Relaxed structures from a DFT study of atomic H adsorbed on bare RuO2(110)

They can include metastable forms and reference structures, such as a clean host or a free molecule. Learned potentials proposed many of the starting structures, and made any amorphous part.

A slab (1 H, 72 O and 36 Ru atoms, net moment 9.5 μB), relaxed in r2SCAN+rVV10 with the first 36 atoms held:
109
Lattice="11.253 0 0 -4.1649 10.4539 0 0 0 26" pbc="T T F"
O 0 0 5
O 8.683 1.742 5
O 6.114 3.484 5
O 3.544 5.227 5
O 0.975 6.969 5
O -1.594 8.711 5
O 2.367 0.725 6.229
Ru 4.341 0.871 6.229
Ru 9.967 0.871 6.229
O 6.316 1.017 6.229
O -0.202 2.467 6.229
Ru 1.772 2.613 6.229
Ru 7.398 2.613 6.229
O 3.747 2.759 6.229
O 8.481 4.21 6.229
Ru -0.797 4.356 6.229
Ru 4.829 4.356 6.229
O 1.177 4.501 6.229
O 5.911 5.952 6.229
Ru 2.26 6.098 6.229
Ru 7.886 6.098 6.229
O -1.392 6.244 6.229
O 3.342 7.694 6.229
Ru -0.31 7.84 6.229
Ru 5.316 7.84 6.229
O 7.29 7.986 6.229
O 0.773 9.436 6.229
Ru -2.879 9.582 6.229
Ru 2.747 9.582 6.229
O 4.721 9.728 6.229
O 0 0 7.457
O 8.683 1.742 7.457
O 6.114 3.484 7.457
O 3.544 5.227 7.457
O 0.975 6.969 7.457
O -1.594 8.711 7.457
O 4.338 0.866 8.102
O 1.77 2.61 8.102
O -0.796 4.357 8.101
O 7.888 6.101 8.101
O 5.317 7.842 8.101
O 2.745 9.579 8.102
Ru 3.055 1.739 9.327
Ru 0.487 3.484 9.327
Ru -2.081 5.229 9.326
Ru 6.602 6.971 9.326
Ru 4.032 8.711 9.327
Ru 1.46 10.45 9.327
Ru 11.25 0.001 9.414
O 1.972 0.145 9.389
O 6.705 1.595 9.372
Ru 8.678 1.744 9.413
O -0.599 1.889 9.384
O 4.14 3.334 9.372
Ru 6.113 3.483 9.411
O 8.087 3.633 9.374
O 1.573 5.078 9.38
Ru 3.548 5.223 9.413
O 5.522 5.372 9.374
O -0.998 6.823 9.387
Ru 0.977 6.966 9.415
O 2.952 7.111 9.384
O 7.683 8.567 9.387
Ru -1.596 8.71 9.431
O 0.38 8.854 9.389
O 5.11 10.31 9.38
O 4.341 0.869 10.565
O 1.772 2.613 10.566
O -0.797 4.358 10.568
O 7.888 6.101 10.563
O 5.319 7.842 10.568
O 2.747 9.582 10.566
O 8.66 1.751 11.339
O 6.112 3.482 11.34
O 3.562 5.208 11.339
O 11.224 0.006 11.354
O 0.992 6.944 11.354
O -1.595 8.711 11.356
Ru 4.335 0.862 12.418
Ru 1.766 2.609 12.418
Ru -0.797 4.358 12.421
Ru 7.884 6.096 12.414
Ru 5.318 7.842 12.421
Ru 2.744 9.575 12.418
O 2.362 0.732 12.583
O 6.293 0.989 12.624
O -0.2 2.493 12.616
O 3.729 2.727 12.624
O 8.493 4.234 12.62
O 1.17 4.473 12.622
O 5.929 5.971 12.621
O -1.399 6.239 12.611
O 3.365 7.705 12.616
Ru -0.271 7.814 12.602
O 7.288 7.979 12.611
O 0.781 9.434 12.583
Ru -2.918 9.609 12.602
O 4.698 9.711 12.622
Ru 9.937 0.888 12.678
Ru 7.388 2.614 12.67
Ru 4.834 4.346 12.67
Ru 2.287 6.075 12.678
O 11.202 0.033 13.763
O 8.656 1.756 13.806
O 6.112 3.481 13.802
O 3.567 5.206 13.806
O 1.025 6.934 13.764
O -1.557 8.767 13.884
H -1.789 8.426 14.754

A slab (1 H, 72 O and 36 Ru atoms, net moment 9.5 μB), relaxed in r2SCAN+rVV10 with the first 36 atoms held:
109
Lattice="11.253 0 0 -4.1649 10.4539 0 0 0 26" pbc="T T F"
O 0 0 5
O 8.683 1.742 5
O 6.114 3.484 5
O 3.544 5.227 5
O 0.975 6.969 5
O -1.594 8.711 5
O 2.367 0.725 6.229
Ru 4.341 0.871 6.229
Ru 9.967 0.871 6.229
O 6.316 1.017 6.229
O -0.202 2.467 6.229
Ru 1.772 2.613 6.229
Ru 7.398 2.613 6.229
O 3.747 2.759 6.229
O 8.481 4.21 6.229
Ru -0.797 4.356 6.229
Ru 4.829 4.356 6.229
O 1.177 4.501 6.229
O 5.911 5.952 6.229
Ru 2.26 6.098 6.229
Ru 7.886 6.098 6.229
O -1.392 6.244 6.229
O 3.342 7.694 6.229
Ru -0.31 7.84 6.229
Ru 5.316 7.84 6.229
O 7.29 7.986 6.229
O 0.773 9.436 6.229
Ru -2.879 9.582 6.229
Ru 2.747 9.582 6.229
O 4.721 9.728 6.229
O 0 0 7.457
O 8.683 1.742 7.457
O 6.114 3.484 7.457
O 3.544 5.227 7.457
O 0.975 6.969 7.457
O -1.594 8.711 7.457
O 4.34 0.869 8.101
O 1.775 2.616 8.102
O -0.794 4.36 8.102
O 7.888 6.101 8.102
O 5.315 7.838 8.101
O 2.745 9.579 8.101
Ru 3.058 1.742 9.327
Ru 0.489 3.487 9.327
Ru -2.08 5.23 9.327
Ru 6.601 6.969 9.327
Ru 4.03 8.709 9.326
Ru 1.46 10.451 9.326
Ru 11.249 0.003 9.413
O 1.971 0.148 9.38
O 6.71 1.593 9.374
Ru 8.684 1.743 9.411
O -0.596 1.892 9.372
O 4.144 3.337 9.383
Ru 6.119 3.482 9.413
O 8.092 3.631 9.372
O 1.573 5.081 9.389
Ru 3.548 5.225 9.415
O 5.522 5.37 9.38
O -1 6.826 9.389
Ru 0.975 6.97 9.431
O 2.95 7.113 9.388
O 7.681 8.569 9.383
Ru -1.597 8.714 9.415
O 0.378 8.857 9.388
O 5.111 10.308 9.374
O 4.341 0.868 10.568
O 1.773 2.613 10.566
O -0.796 4.357 10.565
O 7.886 6.098 10.566
O 5.314 7.838 10.568
O 2.744 9.579 10.564
O 11.236 0.017 11.339
O 8.685 1.744 11.34
O 6.137 3.475 11.339
O 3.573 5.22 11.354
O 0.975 6.969 11.357
O -1.612 8.735 11.354
Ru 4.341 0.868 12.421
Ru 1.778 2.617 12.418
Ru -0.791 4.365 12.418
Ru 7.888 6.104 12.418
Ru 5.314 7.838 12.421
Ru 2.747 9.583 12.415
O 2.375 0.752 12.622
O 6.305 0.992 12.621
O -0.185 2.499 12.624
O 3.745 2.734 12.616
O 8.505 4.237 12.624
O 1.182 4.494 12.583
O 5.934 5.969 12.622
Ru 2.298 6.07 12.602
O -1.401 6.246 12.584
O 3.344 7.701 12.611
Ru -0.35 7.865 12.603
O 7.268 7.974 12.616
O 0.778 9.441 12.611
O 4.703 9.708 12.621
Ru 9.963 0.88 12.671
Ru 7.41 2.612 12.671
Ru 4.86 4.338 12.678
Ru -2.908 9.604 12.678
O 11.23 0.02 13.806
O 8.686 1.745 13.802
O 6.142 3.47 13.807
O 3.595 5.192 13.764
O -1.645 8.745 13.764
O 0.936 6.911 13.884
H 1.161 7.241 14.759

A slab (1 H, 72 O and 36 Ru atoms, net moment 4.7 μB), relaxed in rev-vdW-DF2 with the first 36 atoms held:
109
Lattice="11.316 0 0 -4.1882 10.5124 0 0 0 26.1456" pbc="T T F"
O 0 0 5.028
O 8.732 1.752 5.028
O 6.148 3.503 5.028
O 3.564 5.256 5.028
O 0.981 7.008 5.028
O -1.603 8.76 5.028
O 2.38 0.729 6.264
Ru 4.365 0.876 6.264
Ru 10.023 0.876 6.264
O 6.351 1.023 6.264
O -0.203 2.481 6.264
Ru 1.782 2.628 6.264
Ru 7.439 2.628 6.264
O 3.768 2.775 6.264
O 8.528 4.234 6.264
Ru -0.802 4.38 6.264
Ru 4.856 4.38 6.264
O 1.184 4.526 6.264
O 5.944 5.985 6.264
Ru 2.273 6.132 6.264
Ru 7.93 6.132 6.264
O -1.4 6.279 6.264
O 3.361 7.737 6.264
Ru -0.312 7.884 6.264
Ru 5.346 7.884 6.264
O 7.331 8.031 6.264
O 0.777 9.489 6.264
Ru -2.895 9.636 6.264
Ru 2.762 9.636 6.264
O 4.747 9.783 6.264
O 0 0 7.499
O 8.732 1.752 7.499
O 6.148 3.503 7.499
O 3.564 5.256 7.499
O 0.981 7.008 7.499
O -1.603 8.76 7.499
O 4.364 0.872 8.158
O 1.78 2.627 8.158
O -0.802 4.378 8.158
O 7.93 6.132 8.158
O 5.344 7.883 8.158
O 2.762 9.633 8.158
O 1.981 0.137 9.434
O 6.749 1.611 9.427
Ru 3.072 1.75 9.374
O -0.604 1.888 9.435
O 4.167 3.362 9.427
Ru 0.489 3.503 9.376
O 8.127 3.642 9.432
O 1.582 5.116 9.431
Ru -2.094 5.255 9.374
O 5.544 5.393 9.432
O -1.003 6.867 9.43
Ru 6.637 7.007 9.374
O 2.958 7.145 9.436
O 7.731 8.618 9.43
Ru 4.054 8.758 9.376
O 0.375 8.899 9.434
O 5.148 10.371 9.431
Ru 1.469 10.51 9.374
Ru 8.73 1.75 9.453
Ru 6.147 3.502 9.459
Ru 3.563 5.253 9.453
Ru 0.977 7.007 9.458
Ru -1.605 8.758 9.456
Ru -4.187 10.509 9.458
O 4.366 0.875 10.601
O 1.78 2.623 10.602
O -0.802 4.384 10.605
O 7.929 6.131 10.599
O 5.35 7.886 10.605
O 2.758 9.632 10.602
O 8.72 1.744 11.385
O 6.141 3.494 11.392
O 3.562 5.242 11.385
O 0.983 6.987 11.402
O -1.611 8.75 11.394
O 7.107 10.507 11.402
Ru 4.359 0.864 12.479
Ru 1.774 2.612 12.481
Ru -0.81 4.374 12.485
Ru 7.918 6.115 12.475
Ru 5.343 7.874 12.485
Ru 2.75 9.623 12.481
O 2.388 0.731 12.609
O 6.329 0.984 12.636
O -0.197 2.498 12.624
O 3.741 2.739 12.635
O 8.539 4.244 12.626
O 1.162 4.487 12.638
O 5.95 5.999 12.626
O -1.428 6.262 12.64
O 3.374 7.75 12.624
O 7.326 7.999 12.64
O 0.776 9.497 12.608
O 4.719 9.748 12.638
Ru 10.001 0.874 12.695
Ru 7.436 2.612 12.7
Ru 4.843 4.37 12.7
Ru 2.279 6.109 12.696
Ru -0.306 7.869 12.67
Ru -2.912 9.635 12.67
O 11.305 0.003 13.752
O 8.729 1.748 13.82
O 6.143 3.496 13.777
O 3.562 5.252 13.82
O 0.987 6.999 13.752
O -1.558 8.828 14.024
H -1.91 8.309 14.77

A slab (1 H, 72 O and 36 Ru atoms, net moment 7.1 μB), relaxed in vdW-DF2 with the first 36 atoms held:
109
Lattice="11.6063 0 0 -4.2956 10.7821 0 0 0 26.8164" pbc="T T F"
O 0 0 5.157
O 8.956 1.797 5.157
O 6.306 3.593 5.157
O 3.655 5.391 5.157
O 1.006 7.188 5.157
O -1.644 8.985 5.157
O 2.441 0.748 6.425
Ru 4.477 0.898 6.425
Ru 10.28 0.898 6.425
O 6.514 1.049 6.425
O -0.208 2.545 6.425
Ru 1.828 2.695 6.425
Ru 7.63 2.695 6.425
O 3.865 2.846 6.425
O 8.747 4.342 6.425
Ru -0.822 4.493 6.425
Ru 4.981 4.493 6.425
O 1.214 4.642 6.425
O 6.097 6.139 6.425
Ru 2.331 6.29 6.425
Ru 8.134 6.29 6.425
O -1.436 6.44 6.425
O 3.447 7.936 6.425
Ru -0.32 8.086 6.425
Ru 5.483 8.086 6.425
O 7.519 8.237 6.425
O 0.797 9.732 6.425
Ru -2.969 9.883 6.425
Ru 2.833 9.883 6.425
O 4.869 10.034 6.425
O 0 0 7.691
O 8.956 1.797 7.691
O 6.306 3.593 7.691
O 3.655 5.391 7.691
O 1.006 7.188 7.691
O -1.644 8.985 7.691
O 4.476 0.895 8.369
O 1.826 2.693 8.368
O -0.822 4.493 8.368
O 8.135 6.291 8.368
O 5.484 8.087 8.368
O 2.832 9.88 8.368
Ru 3.151 1.795 9.62
Ru 0.502 3.594 9.621
Ru -2.147 5.392 9.62
Ru 6.809 7.189 9.62
Ru 4.159 8.984 9.621
Ru 1.506 10.779 9.62
Ru 11.605 0 9.697
O 2.033 0.144 9.681
O 6.92 1.65 9.669
Ru 8.953 1.797 9.699
O -0.62 1.943 9.674
O 4.272 3.445 9.669
Ru 6.305 3.592 9.699
O 8.338 3.741 9.672
O 1.623 5.243 9.671
Ru 3.657 5.388 9.699
O 5.69 5.536 9.672
O -1.029 7.043 9.679
Ru 1.006 7.186 9.698
O 3.04 7.331 9.675
O 7.929 8.838 9.679
Ru -1.646 8.984 9.714
O 0.387 9.13 9.681
O 5.275 10.636 9.671
O 4.477 0.896 10.886
O 1.826 2.692 10.885
O -0.821 4.497 10.888
O 8.136 6.292 10.884
O 5.487 8.089 10.888
O 2.831 9.881 10.885
O 11.581 0.005 11.685
O 8.944 1.796 11.675
O 6.302 3.588 11.679
O 3.659 5.379 11.675
O 1.019 7.166 11.685
O -1.647 8.982 11.703
Ru 4.471 0.887 12.805
Ru 1.822 2.686 12.806
Ru -0.825 4.492 12.809
Ru 8.13 6.285 12.803
Ru 5.483 8.084 12.809
Ru 2.826 9.874 12.806
O 2.443 0.753 12.944
O 0.801 9.736 12.944
Ru 10.258 0.905 13.04
O 6.489 1.013 12.979
O -0.199 2.57 12.971
Ru 7.622 2.691 13.035
O 3.84 2.809 12.979
O 8.762 4.365 12.974
Ru 4.98 4.483 13.035
O 1.196 4.608 12.981
O 6.114 6.161 12.974
Ru 2.345 6.27 13.04
O -1.451 6.432 12.971
O 3.466 7.954 12.971
Ru -0.286 8.061 12.99
O 7.518 8.22 12.971
Ru -3.006 9.906 12.99
O 4.843 10.004 12.981
O 11.579 0.018 14.13
O 1.032 7.169 14.131
O 8.946 1.798 14.167
O 6.302 3.588 14.156
O 3.66 5.382 14.167
O -1.598 9.055 14.339
H -1.909 8.596 15.135

A slab (1 H, 72 O and 36 Ru atoms, net moment 6.4 μB), relaxed in RPBE with the first 36 atoms held:
109
Lattice="11.4398 0 0 -4.234 10.6274 0 0 0 26.4316" pbc="T T F"
O 0 0 5.083
O 8.827 1.771 5.083
O 6.216 3.542 5.083
O 3.603 5.314 5.083
O 0.991 7.085 5.083
O -1.621 8.856 5.083
O 2.406 0.737 6.332
Ru 4.413 0.885 6.332
Ru 10.133 0.885 6.332
O 6.421 1.034 6.332
O -0.205 2.508 6.332
Ru 1.801 2.656 6.332
Ru 7.521 2.656 6.332
O 3.809 2.805 6.332
O 8.622 4.28 6.332
Ru -0.81 4.428 6.332
Ru 4.909 4.428 6.332
O 1.196 4.576 6.332
O 6.009 6.051 6.332
Ru 2.297 6.199 6.332
Ru 8.017 6.199 6.332
O -1.415 6.348 6.332
O 3.398 7.822 6.332
Ru -0.315 7.97 6.332
Ru 5.404 7.97 6.332
O 7.411 8.119 6.332
O 0.786 9.593 6.332
Ru -2.927 9.741 6.332
Ru 2.793 9.741 6.332
O 4.799 9.889 6.332
O 0 0 7.581
O 8.827 1.771 7.581
O 6.216 3.542 7.581
O 3.603 5.314 7.581
O 0.991 7.085 7.581
O -1.621 8.856 7.581
O 4.412 0.883 8.246
O 1.8 2.656 8.247
O -0.81 4.428 8.246
O 8.018 6.2 8.246
O 5.404 7.971 8.246
O 2.792 9.739 8.247
O 2.003 0.139 9.543
O 6.824 1.63 9.534
Ru 3.107 1.77 9.479
O -0.612 1.911 9.541
O 4.214 3.4 9.534
Ru 0.495 3.543 9.48
O 8.216 3.683 9.538
O 1.601 5.173 9.538
Ru -2.116 5.314 9.478
O 5.606 5.453 9.538
O -1.012 6.945 9.541
Ru 6.711 7.085 9.479
O 2.992 7.223 9.541
O 7.818 8.715 9.541
Ru 4.099 8.855 9.48
O 0.379 8.996 9.543
O 5.204 10.487 9.538
Ru 1.486 10.626 9.479
Ru 8.826 1.771 9.565
Ru 6.215 3.541 9.567
Ru 3.604 5.312 9.565
Ru 0.99 7.085 9.567
Ru -1.622 8.855 9.574
Ru -4.233 10.626 9.567
O 4.414 0.885 10.725
O 1.8 2.654 10.725
O -0.81 4.433 10.728
O 8.018 6.201 10.723
O 5.409 7.973 10.728
O 2.791 9.74 10.725
O 11.42 0.002 11.533
O 8.819 1.768 11.518
O 6.211 3.536 11.523
O 3.603 5.304 11.518
O 1 7.067 11.533
O -1.624 8.852 11.536
Ru 4.408 0.877 12.614
Ru 1.797 2.646 12.617
Ru -0.815 4.427 12.62
Ru 8.011 6.191 12.611
Ru 5.405 7.966 12.62
Ru 2.784 9.733 12.617
O 2.415 0.746 12.765
O 6.396 0.996 12.796
O -0.193 2.536 12.787
O 3.783 2.768 12.796
O 8.638 4.303 12.789
O 1.175 4.538 12.799
O 6.025 6.074 12.79
O -1.437 6.335 12.795
O 3.418 7.844 12.788
Ru -0.294 7.954 12.822
O 7.408 8.094 12.795
O 0.791 9.604 12.765
Ru -2.951 9.755 12.822
O 4.771 9.856 12.799
Ru 10.113 0.889 12.855
Ru 7.514 2.651 12.857
Ru 4.907 4.419 12.857
Ru 2.308 6.181 12.856
O 11.425 0.012 13.92
O 1.008 7.075 13.92
O 8.822 1.771 13.97
O 6.212 3.538 13.957
O 3.605 5.308 13.97
O -1.57 8.931 14.188
H -1.932 8.398 14.914

A slab (72 O and 36 Ru atoms, net moment 3.3 μB), relaxed in rev-vdW-DF2 with the first 36 atoms held:
108
Lattice="11.316 0 0 -4.1882 10.5124 0 0 0 26.1456" pbc="T T F"
O 0 0 5.028
O 8.732 1.752 5.028
O 6.148 3.503 5.028
O 3.564 5.256 5.028
O 0.981 7.008 5.028
O -1.603 8.76 5.028
O 2.38 0.729 6.264
Ru 4.365 0.876 6.264
Ru 10.023 0.876 6.264
O 6.351 1.023 6.264
O -0.203 2.481 6.264
Ru 1.782 2.628 6.264
Ru 7.439 2.628 6.264
O 3.768 2.775 6.264
O 8.528 4.234 6.264
Ru -0.802 4.38 6.264
Ru 4.856 4.38 6.264
O 1.184 4.526 6.264
O 5.944 5.985 6.264
Ru 2.273 6.132 6.264
Ru 7.93 6.132 6.264
O -1.4 6.279 6.264
O 3.361 7.737 6.264
Ru -0.312 7.884 6.264
Ru 5.346 7.884 6.264
O 7.331 8.031 6.264
O 0.777 9.489 6.264
Ru -2.895 9.636 6.264
Ru 2.762 9.636 6.264
O 4.747 9.783 6.264
O 0 0 7.499
O 8.732 1.752 7.499
O 6.148 3.503 7.499
O 3.564 5.256 7.499
O 0.981 7.008 7.499
O -1.603 8.76 7.499
O 4.366 0.875 8.158
O 1.782 2.628 8.158
O -0.802 4.379 8.158
O 7.93 6.132 8.158
O 5.345 7.884 8.158
O 2.762 9.636 8.158
Ru 5.658 -0.001 9.373
O 1.98 0.139 9.43
O 6.752 1.612 9.43
Ru 3.074 1.752 9.373
O -0.604 1.89 9.432
O 4.167 3.365 9.43
Ru 0.49 3.503 9.374
O 8.129 3.643 9.43
O 1.584 5.117 9.432
Ru -2.094 5.255 9.373
O 5.544 5.395 9.43
O -1 6.868 9.43
Ru 6.638 7.008 9.373
O 2.96 7.146 9.432
O 7.731 8.62 9.43
Ru 4.054 8.76 9.374
O 0.377 8.899 9.43
O 5.148 10.373 9.432
Ru 0.001 -0.001 9.458
Ru 8.732 1.752 9.459
Ru 6.148 3.503 9.456
Ru 3.564 5.255 9.459
Ru 0.979 7.008 9.458
Ru -1.604 8.76 9.456
O 4.366 0.875 10.601
O 1.782 2.627 10.602
O -0.803 4.379 10.601
O 7.93 6.131 10.601
O 5.346 7.883 10.601
O 2.762 9.636 10.602
O 11.313 0.001 11.391
O 8.733 1.75 11.392
O 6.148 3.503 11.388
O 3.562 5.256 11.392
O 0.982 7.005 11.391
O -1.605 8.759 11.388
Ru 4.365 0.875 12.477
Ru 1.782 2.627 12.479
Ru -0.803 4.379 12.479
Ru 7.93 6.131 12.477
Ru 5.346 7.883 12.479
Ru 2.761 9.636 12.479
O 2.397 0.752 12.626
O 6.334 0.999 12.628
O -0.187 2.504 12.626
O 3.752 2.75 12.627
O 8.543 4.257 12.627
O 1.167 4.502 12.626
O 5.961 6.008 12.627
O -1.417 6.255 12.626
O 3.376 7.761 12.626
O 7.315 8.006 12.626
O 0.792 9.512 12.626
O 4.731 9.758 12.626
Ru 10.025 0.874 12.696
Ru 7.436 2.63 12.704
Ru 4.86 4.376 12.704
Ru 2.27 6.132 12.697
Ru -0.316 7.886 12.702
Ru -2.893 9.633 12.702
O 8.73 1.753 13.784
O 6.148 3.503 13.807
O 3.566 5.254 13.784
O 0.977 7.009 13.79
O -1.604 8.759 13.805
O -4.185 10.509 13.79
